Relaxed structures from a DFT study of As on Al's site at the intrinsic stacking fault on (111) in Al (Fm-3m)

They can include metastable forms, forms that only their symmetry keeps from distorting, and reference structures, such as a clean host or a free molecule. Many lattices were held, and may come from another functional. Learned potentials proposed many of the starting structures, and made any amorphous part.

A periodic cell with the fault and a point defect at one site (131 Al and 1 As atoms), relaxed in r2SCAN:
132
Lattice="8.4618 -4.8854 0 0 9.7708 0 0 0 25.3872" pbc="T T T"
Al 5.64 -3.257 2.279
Al 1.41 -0.814 2.278
Al 4.232 -0.815 2.279
Al 7.051 -0.814 2.279
Al 0 1.628 2.278
Al 2.821 1.628 2.278
Al 5.642 1.629 2.279
Al 1.41 4.073 2.279
Al 4.232 4.072 2.279
Al 7.05 4.07 2.279
Al 0 6.513 2.279
Al 2.821 6.513 2.279
Al 7.05 -4.07 4.581
Al 5.638 -1.626 4.58
Al 8.46 -1.628 4.581
Al 1.41 0.814 4.579
Al 4.232 0.815 4.581
Al 7.051 0.814 4.584
Al 2.822 3.257 4.581
Al 5.645 3.259 4.58
Al 1.41 5.696 4.58
Al 4.231 5.7 4.584
Al 0 8.141 4.581
Al 2.82 8.141 4.581
Al 4.226 -2.44 6.894
Al 7.043 -2.438 6.887
Al 0.002 0.001 6.882
Al 2.819 0.001 6.882
Al 5.637 0.003 6.894
Al 1.41 2.44 6.882
Al 4.239 2.447 6.887
Al 7.056 2.445 6.894
Al 0 4.88 6.894
Al 2.821 4.88 6.894
Al 5.646 4.888 6.894
Al 1.41 7.319 6.887
Al 5.63 -3.247 9.191
Al 8.438 -3.243 9.163
Al 4.22 -0.808 9.195
Al 7.037 -0.809 9.191
Al 2.845 1.642 9.163
Al 5.653 1.638 9.191
Al 1.41 4.058 9.195
Al 4.245 4.076 9.191
Al 7.063 4.078 9.195
Al 0.003 6.499 9.191
Al 2.818 6.499 9.191
Al 1.41 8.929 9.163
Al 5.632 -1.623 11.509
Al 8.44 -1.611 11.507
As 1.41 0.814 11.454
Al 4.257 0.824 11.507
Al 7.051 0.814 11.507
Al 8.457 3.229 11.507
Al 2.843 3.275 11.507
Al 5.65 3.262 11.509
Al 1.41 5.689 11.509
Al 4.231 5.7 11.507
Al 7.025 5.71 11.507
Al 2.825 8.114 11.507
Al 8.45 -3.25 13.848
Al 5.63 -3.248 13.839
Al 4.217 -0.806 13.828
Al 7.038 -0.809 13.839
Al 2.832 1.635 13.848
Al 5.652 1.637 13.839
Al 1.41 4.056 13.828
Al 4.244 4.076 13.839
Al 7.065 4.079 13.828
Al 0.002 6.5 13.839
Al 2.818 6.5 13.839
Al 1.41 8.943 13.848
Al 5.637 -1.626 16.149
Al 1.41 0.814 16.141
Al 5.645 3.259 16.149
Al 1.41 5.695 16.149
Al 7.049 -4.07 16.15
Al 8.46 -1.627 16.15
Al 4.234 0.815 16.15
Al 7.051 0.814 16.15
Al 2.823 3.259 16.15
Al 4.231 5.7 16.15
Al -0.001 8.14 16.15
Al 2.821 8.14 16.15
Al 7.051 -2.442 18.447
Al 4.231 2.443 18.447
Al 1.41 7.328 18.447
Al 4.232 -2.443 18.45
Al 0.001 0.001 18.45
Al 2.819 0.001 18.45
Al 5.642 -0.001 18.45
Al 1.41 2.441 18.45
Al 7.051 2.442 18.45
Al 0 4.886 18.45
Al 2.82 4.886 18.45
Al 5.641 4.885 18.45
Al 1.41 -0.814 20.757
Al 4.232 -0.815 20.755
Al 7.051 -0.813 20.757
Al 0 1.628 20.757
Al 2.821 1.628 20.757
Al 5.643 1.628 20.757
Al 8.461 1.627 20.757
Al 1.41 4.073 20.755
Al 4.231 4.073 20.757
Al 7.05 4.07 20.755
Al 2.822 6.513 20.757
Al 5.64 6.513 20.757
Al 7.051 -4.072 23.059
Al 2.821 -1.628 23.059
Al 5.641 -1.628 23.06
Al 1.41 0.814 23.056
Al 4.231 0.814 23.059
Al 7.051 0.814 23.06
Al 0 3.257 23.059
Al 2.82 3.257 23.059
Al 5.641 3.257 23.06
Al 1.41 5.699 23.06
Al 4.231 5.7 23.06
Al -0.001 8.142 23.059
Al 4.232 -2.443 25.363
Al 7.05 -2.442 25.362
Al -0.001 0 25.362
Al 2.821 0 25.362
Al 5.642 0 25.363
Al 1.41 2.444 25.362
Al 4.232 2.443 25.362
Al 7.051 2.442 25.363
Al 0 4.887 25.363
Al 2.821 4.887 25.363
Al 5.64 4.885 25.363
Al 1.41 7.327 25.362

A periodic cell with the fault and a point defect at one site (131 Al and 1 As atoms), relaxed in r2SCAN:
132
Lattice="8.4618 -4.8854 0 0 9.7708 0 0 0 25.3872" pbc="T T T"
Al 5.641 -3.257 2.282
Al 8.461 -3.257 2.279
Al 4.231 -0.815 2.279
Al 7.048 -0.812 2.277
Al 2.821 1.628 2.277
Al 5.642 1.629 2.279
Al 1.41 4.072 2.279
Al 4.232 4.072 2.279
Al 7.055 4.073 2.277
Al 0 6.514 2.282
Al 2.821 6.51 2.277
Al 1.41 8.956 2.279
Al 7.056 -4.069 4.588
Al 5.637 -1.625 4.588
Al 8.455 -1.624 4.582
Al 1.413 0.816 4.576
Al 4.228 0.816 4.576
Al 7.047 0.816 4.588
Al 2.821 3.254 4.576
Al 5.648 3.261 4.582
Al 1.411 5.695 4.588
Al 4.23 5.695 4.588
Al 0.004 8.145 4.588
Al 2.821 8.134 4.582
Al 7.044 -2.436 6.894
Al 0.01 0.006 6.898
Al 2.821 -0.023 6.861
Al 5.631 0.006 6.898
Al 8.452 0.003 6.894
Al 7.059 2.45 6.894
Al 1.39 2.454 6.861
Al 4.251 2.454 6.861
Al 2.821 4.874 6.898
Al 5.651 4.888 6.894
Al 1.413 7.318 6.894
Al 4.228 7.318 6.894
As 2.821 1.628 9.134
Al 5.641 -3.257 9.194
Al 8.434 -3.257 9.194
Al 4.245 -0.838 9.194
Al 7.05 -0.814 9.196
Al 5.669 1.628 9.194
Al 1.397 4.096 9.194
Al 4.244 4.096 9.194
Al 7.053 4.072 9.196
Al 0 6.514 9.194
Al 2.821 6.513 9.196
Al 1.396 8.933 9.194
Al 2.821 -1.614 11.501
Al 5.651 -1.632 11.51
Al 1.402 0.81 11.524
Al 4.239 0.81 11.524
Al 7.06 0.808 11.51
Al 0.012 3.25 11.501
Al 5.629 3.25 11.501
Al 2.821 3.266 11.524
Al 8.452 3.253 11.51
Al 1.412 5.71 11.51
Al 4.229 5.71 11.51
Al 7.043 5.693 11.51
Al 5.641 -3.257 13.834
Al 8.46 -3.257 13.834
Al 4.232 -0.816 13.834
Al 7.057 -0.817 13.833
Al 2.821 1.628 13.83
Al 5.643 1.629 13.834
Al 1.409 4.073 13.834
Al 4.232 4.073 13.834
Al 7.046 4.068 13.833
Al 0 6.514 13.834
Al 2.821 6.52 13.833
Al 1.409 8.955 13.834
Al 2.821 -1.629 16.147
Al 5.643 -1.629 16.147
Al 1.411 0.815 16.149
Al 4.23 0.815 16.149
Al 7.053 0.813 16.147
Al 0 3.257 16.147
Al 2.821 3.256 16.149
Al 5.641 3.257 16.147
Al 8.46 3.256 16.147
Al 1.411 5.701 16.147
Al 4.231 5.701 16.147
Al 7.05 5.699 16.147
Al 4.232 -2.444 18.447
Al 7.05 -2.443 18.447
Al 2.821 0 18.448
Al 5.643 -0.001 18.446
Al 1.41 2.443 18.448
Al 4.231 2.443 18.448
Al 7.053 2.442 18.447
Al -0.001 4.887 18.447
Al 2.821 4.887 18.446
Al 5.642 4.887 18.447
Al 8.46 4.885 18.446
Al 1.409 7.327 18.447
Al 5.641 -3.257 20.756
Al 1.409 -0.814 20.755
Al 4.232 -0.814 20.755
Al 7.052 -0.814 20.755
Al 0 1.628 20.755
Al 2.821 1.628 20.752
Al 5.642 1.628 20.755
Al 1.411 4.072 20.755
Al 4.23 4.072 20.755
Al 7.051 4.071 20.755
Al 0 6.514 20.756
Al 2.821 6.514 20.755
Al 5.643 -1.629 23.058
Al 8.461 -1.628 23.057
Al 1.409 0.814 23.056
Al 4.232 0.814 23.056
Al 7.053 0.813 23.058
Al 2.821 3.258 23.056
Al 5.642 3.257 23.057
Al 8.46 3.256 23.058
Al 1.41 5.701 23.058
Al 4.231 5.701 23.058
Al 7.05 5.699 23.058
Al 2.821 8.141 23.057
Al 4.231 -2.443 25.362
Al 7.051 -2.443 25.362
Al 2.821 0 25.361
Al 5.643 -0.001 25.361
Al 1.41 2.443 25.361
Al 4.231 2.443 25.361
Al 7.052 2.442 25.362
Al 0 4.886 25.362
Al 2.821 4.887 25.361
Al 5.641 4.886 25.362
Al 8.46 4.884 25.361
Al 1.41 7.328 25.362

A periodic cell with the fault and a point defect at one site (131 Al and 1 As atoms), relaxed in r2SCAN:
132
Lattice="8.4618 -4.8854 0 0 9.7708 0 0 0 25.3872" pbc="T T T"
Al 5.638 -3.255 2.282
Al 1.407 -0.812 2.27
Al 4.227 -0.814 2.283
Al 7.053 -0.818 2.283
Al 0 1.625 2.27
Al 2.824 1.63 2.282
Al 5.644 1.632 2.283
Al 1.409 4.067 2.283
Al 4.235 4.072 2.283
Al 7.055 4.073 2.27
Al 0 6.51 2.282
Al 2.818 6.517 2.283
Al 7.037 -4.063 4.561
Al 2.808 -1.621 4.591
Al 5.632 -1.625 4.585
Al 1.425 0.823 4.561
Al 4.238 0.821 4.585
Al 7.054 0.804 4.585
Al 0 3.243 4.591
Al 2.83 3.26 4.585
Al 5.653 3.264 4.591
Al 1.408 5.69 4.585
Al 4.223 5.706 4.585
Al 0 8.126 4.561
Al 4.229 -2.442 6.891
Al 7.037 -2.42 6.891
As 0 0 6.918
Al 2.847 0.001 6.891
Al 5.641 0 6.889
Al 4.233 2.444 6.891
Al 7.039 2.419 6.891
Al 1.425 2.465 6.891
Al 0 4.883 6.891
Al 2.821 4.885 6.889
Al 5.615 4.887 6.891
Al 1.423 7.305 6.891
Al 5.652 -3.263 9.187
Al 1.43 -0.826 9.221
Al 4.24 -0.821 9.19
Al 7.053 -0.803 9.19
Al 2.81 1.622 9.187
Al 5.631 1.624 9.19
Al 0 1.651 9.221
Al 1.409 4.082 9.19
Al 4.222 4.064 9.19
Al 7.032 4.06 9.221
Al 0 6.526 9.187
Al 2.831 6.509 9.19
Al 7.053 -4.072 11.518
Al 2.826 -1.632 11.505
Al 5.643 -1.631 11.5
Al 1.409 0.814 11.518
Al 4.228 0.814 11.5
Al 7.053 0.817 11.5
Al 0 3.264 11.505
Al 2.819 3.255 11.5
Al 5.635 3.254 11.505
Al 1.409 5.702 11.5
Al 4.234 5.699 11.5
Al 0 8.144 11.518
Al 5.639 -3.256 13.832
Al 1.411 -0.815 13.839
Al 4.233 -0.814 13.83
Al 7.05 -0.813 13.83
Al 0 1.629 13.839
Al 2.823 1.63 13.832
Al 5.641 1.627 13.83
Al 1.412 4.073 13.83
Al 4.229 4.072 13.83
Al 7.051 4.071 13.839
Al 0 6.512 13.832
Al 2.821 6.512 13.83
Al 7.051 -4.071 16.148
Al 2.823 -1.63 16.145
Al 5.641 -1.627 16.146
Al 1.411 0.815 16.148
Al 4.233 0.814 16.146
Al 7.05 0.813 16.146
Al 0 3.259 16.145
Al 2.821 3.259 16.146
Al 5.639 3.256 16.145
Al 1.412 5.698 16.146
Al 4.229 5.699 16.146
Al 0 8.141 16.148
Al 4.231 -2.443 18.447
Al 7.052 -2.442 18.446
Al 0 0 18.445
Al 2.821 -0.001 18.446
Al 5.641 0 18.448
Al 1.41 2.443 18.446
Al 4.231 2.443 18.447
Al 7.051 2.443 18.446
Al 0 4.886 18.447
Al 2.821 4.885 18.448
Al 5.641 4.885 18.446
Al 1.411 7.328 18.446
Al 5.64 -3.256 20.752
Al 1.411 -0.815 20.753
Al 4.232 -0.815 20.753
Al 7.051 -0.813 20.753
Al 0 1.63 20.753
Al 2.822 1.629 20.752
Al 5.64 1.628 20.753
Al 1.41 4.073 20.753
Al 4.229 4.07 20.753
Al 7.051 4.071 20.753
Al 0 6.513 20.752
Al 2.822 6.513 20.753
Al 7.052 -4.071 23.056
Al 2.822 -1.629 23.057
Al 5.641 -1.627 23.056
Al 1.41 0.814 23.056
Al 4.232 0.814 23.056
Al 7.051 0.814 23.056
Al 0 3.259 23.057
Al 2.82 3.258 23.056
Al 5.64 3.256 23.057
Al 1.411 5.699 23.056
Al 4.23 5.699 23.056
Al 0 8.143 23.056
Al 4.228 -2.441 25.359
Al 7.05 -2.442 25.361
Al 0 0 25.358
Al 2.822 0.001 25.361
Al 5.641 0 25.366
Al 1.412 2.443 25.361
Al 4.234 2.444 25.359
Al 7.052 2.441 25.361
Al 0 4.882 25.359
Al 2.821 4.885 25.366
Al 5.64 4.886 25.361
Al 1.41 7.327 25.361

A periodic cell with the fault and a point defect at one site (131 Al and 1 As atoms), relaxed in r2SCAN:
132
Lattice="8.4618 -4.8854 0 0 9.7708 0 0 0 25.3872" pbc="T T T"
Al 5.641 -3.257 2.281
Al 8.434 -3.257 2.28
Al 4.245 -0.838 2.28
Al 7.052 -0.814 2.281
As 2.821 1.628 2.281
Al 5.669 1.628 2.28
Al 1.397 4.096 2.28
Al 4.245 4.096 2.28
Al 7.051 4.071 2.281
Al 0 6.514 2.281
Al 2.821 6.514 2.281
Al 1.396 8.932 2.28
Al 2.821 -1.617 4.578
Al 5.649 -1.631 4.583
Al 1.395 0.806 4.607
Al 4.246 0.806 4.607
Al 7.058 0.809 4.583
Al 0.01 3.251 4.578
Al 2.821 3.274 4.607
Al 5.631 3.251 4.578
Al 8.454 3.254 4.583
Al 1.412 5.708 4.583
Al 4.229 5.708 4.583
Al 7.045 5.694 4.583
Al 4.23 -2.44 6.89
Al 7.055 -2.443 6.89
Al 2.821 0.003 6.899
Al 5.644 -0.001 6.888
Al 1.413 2.441 6.899
Al 4.228 2.441 6.899
Al 7.048 2.442 6.89
Al 0.002 4.883 6.89
Al 2.821 4.888 6.888
Al 5.639 4.883 6.89
Al 8.459 4.884 6.888
Al 1.412 7.331 6.89
Al 5.641 -3.257 9.192
Al 8.461 -3.257 9.194
Al 4.231 -0.815 9.194
Al 7.053 -0.815 9.195
Al 2.821 1.628 9.196
Al 5.642 1.629 9.194
Al 1.41 4.072 9.194
Al 4.231 4.072 9.194
Al 7.05 4.07 9.195
Al 0 6.514 9.192
Al 2.821 6.516 9.195
Al 1.41 8.956 9.194
Al 5.642 -1.629 11.507
Al 8.46 -1.628 11.506
Al 1.411 0.815 11.508
Al 4.23 0.815 11.508
Al 7.053 0.813 11.507
Al 2.821 3.256 11.508
Al 5.643 3.258 11.506
Al 8.46 3.256 11.507
Al 1.41 5.701 11.507
Al 4.231 5.701 11.507
Al 7.05 5.699 11.507
Al 2.821 8.141 11.506
Al 5.641 -3.257 13.833
Al 1.41 -0.814 13.833
Al 4.231 -0.814 13.833
Al 7.052 -0.814 13.833
Al 0 1.628 13.833
Al 2.821 1.628 13.83
Al 5.641 1.628 13.833
Al 1.41 4.071 13.833
Al 4.231 4.071 13.833
Al 7.051 4.071 13.833
Al 0 6.514 13.833
Al 2.821 6.514 13.833
Al 2.821 -1.629 16.144
Al 5.642 -1.63 16.145
Al 1.41 0.814 16.144
Al 4.231 0.814 16.144
Al 7.053 0.814 16.145
Al -0.001 3.257 16.144
Al 2.821 3.257 16.144
Al 5.642 3.257 16.144
Al 8.461 3.255 16.145
Al 1.41 5.702 16.145
Al 4.232 5.702 16.145
Al 7.05 5.699 16.145
Al 4.231 -2.443 18.445
Al 7.051 -2.443 18.445
Al 2.821 0 18.444
Al 5.643 -0.001 18.446
Al 1.411 2.443 18.444
Al 4.231 2.443 18.444
Al 7.052 2.442 18.445
Al 0 4.886 18.445
Al 2.821 4.887 18.446
Al 5.641 4.886 18.445
Al 8.46 4.885 18.446
Al 1.41 7.328 18.445
Al 5.641 -3.257 20.756
Al 1.411 -0.815 20.753
Al 4.231 -0.815 20.753
Al 7.05 -0.813 20.751
Al 0 1.629 20.753
Al 2.821 1.628 20.75
Al 5.642 1.629 20.753
Al 1.41 4.071 20.753
Al 4.232 4.071 20.753
Al 7.053 4.072 20.751
Al 0 6.514 20.756
Al 2.821 6.512 20.751
Al 1.413 0.816 23.05
Al 4.228 0.816 23.05
Al 2.821 3.253 23.05
Al 7.055 -4.071 23.059
Al 5.639 -1.626 23.059
Al 8.459 -1.627 23.061
Al 7.048 0.815 23.059
Al 5.644 3.259 23.061
Al 1.412 5.696 23.059
Al 4.229 5.696 23.059
Al 0.002 8.145 23.059
Al 2.821 8.139 23.061
Al 2.821 -0.017 25.34
Al 1.395 2.451 25.34
Al 4.246 2.451 25.34
Al 7.045 -2.438 25.363
Al 0.01 0.006 25.368
Al 5.631 0.006 25.368
Al 8.454 0.003 25.363
Al 7.058 2.447 25.363
Al 2.821 4.874 25.368
Al 5.649 4.889 25.363
Al 1.411 7.32 25.363
Al 4.23 7.32 25.363

A periodic cell with the fault and a point defect at one site (131 Al and 1 As atoms), relaxed in r2SCAN:
132
Lattice="8.4618 -4.8854 0 0 9.7708 0 0 0 25.3872" pbc="T T T"
Al 5.652 -3.263 2.275
Al 1.425 -0.822 2.301
Al 4.237 -0.819 2.28
Al 7.052 -0.806 2.28
Al 0 1.645 2.301
Al 2.81 1.622 2.275
Al 5.634 1.625 2.28
Al 1.409 4.079 2.28
Al 4.225 4.067 2.28
Al 7.037 4.063 2.301
Al 0 6.526 2.275
Al 2.828 6.511 2.28
Al 7.055 -4.073 4.591
Al 2.823 -1.63 4.58
Al 5.644 -1.631 4.582
Al 1.407 0.812 4.591
Al 4.227 0.814 4.582
Al 7.053 0.818 4.582
Al 0 3.259 4.58
Al 2.818 3.254 4.582
Al 5.639 3.256 4.58
Al 1.409 5.703 4.582
Al 4.235 5.699 4.582
Al 0 8.146 4.591
Al 4.233 -2.444 6.895
Al 7.052 -2.442 6.893
Al 0 0 6.896
Al 2.821 0 6.893
Al 5.641 0 6.89
Al 1.41 2.443 6.893
Al 4.229 2.442 6.895
Al 7.051 2.443 6.893
Al 0 4.888 6.895
Al 2.821 4.885 6.89
Al 5.641 4.885 6.893
Al 1.411 7.328 6.893
Al 5.64 -3.256 9.192
Al 1.41 -0.814 9.194
Al 4.231 -0.814 9.193
Al 7.052 -0.814 9.193
Al 0 1.628 9.194
Al 2.821 1.629 9.192
Al 5.641 1.628 9.193
Al 1.41 4.071 9.193
Al 4.231 4.071 9.193
Al 7.052 4.071 9.194
Al 0 6.513 9.192
Al 2.821 6.514 9.193
Al 7.051 -4.071 11.507
Al 2.821 -1.629 11.508
Al 5.64 -1.628 11.507
Al 1.41 0.814 11.507
Al 4.232 0.815 11.507
Al 7.051 0.813 11.507
Al 0 3.257 11.508
Al 2.822 3.258 11.507
Al 5.641 3.257 11.508
Al 1.41 5.698 11.507
Al 4.23 5.7 11.507
Al 0 8.142 11.507
Al 5.641 -3.257 13.83
Al 1.41 -0.814 13.831
Al 4.232 -0.815 13.831
Al 7.051 -0.813 13.831
Al 0 1.629 13.831
Al 2.821 1.629 13.83
Al 5.64 1.628 13.831
Al 1.41 4.072 13.831
Al 4.23 4.071 13.831
Al 7.051 4.071 13.831
Al 0 6.514 13.83
Al 2.822 6.513 13.831
Al 7.052 -4.071 16.144
Al 2.821 -1.629 16.145
Al 5.641 -1.628 16.145
Al 1.41 0.814 16.144
Al 4.231 0.814 16.145
Al 7.052 0.814 16.145
Al 0 3.258 16.145
Al 2.821 3.257 16.145
Al 5.64 3.256 16.145
Al 1.41 5.699 16.145
Al 4.231 5.7 16.145
Al 0 8.143 16.144
Al 4.229 -2.442 18.443
Al 7.051 -2.443 18.445
Al 0 0 18.442
Al 2.821 0 18.445
Al 5.641 0 18.448
Al 1.411 2.443 18.445
Al 4.233 2.444 18.443
Al 7.052 2.442 18.445
Al 0 4.883 18.443
Al 2.821 4.885 18.448
Al 5.641 4.886 18.445
Al 1.41 7.328 18.445
Al 1.407 -0.812 20.747
Al 0 1.625 20.747
Al 7.055 4.073 20.747
Al 5.639 -3.256 20.758
Al 4.227 -0.814 20.756
Al 7.053 -0.818 20.756
Al 2.823 1.63 20.758
Al 5.644 1.631 20.756
Al 1.409 4.068 20.756
Al 4.235 4.072 20.756
Al 0 6.511 20.758
Al 2.818 6.517 20.756
Al 7.037 -4.063 23.037
Al 1.425 0.822 23.037
Al 0 8.126 23.037
Al 2.81 -1.622 23.063
Al 5.634 -1.625 23.058
Al 4.237 0.819 23.058
Al 7.052 0.806 23.058
Al 0 3.245 23.063
Al 2.828 3.26 23.058
Al 5.652 3.263 23.063
Al 1.409 5.692 23.058
Al 4.225 5.704 23.058
Al 4.231 -2.443 25.363
Al 7.039 -2.421 25.363
As 0 0 25.363
Al 2.846 0 25.363
Al 5.641 0 25.363
Al 4.231 2.443 25.363
Al 7.039 2.421 25.363
Al 1.423 2.465 25.363
Al 0 4.885 25.363
Al 2.821 4.885 25.363
Al 5.616 4.885 25.363
Al 1.423 7.306 25.363
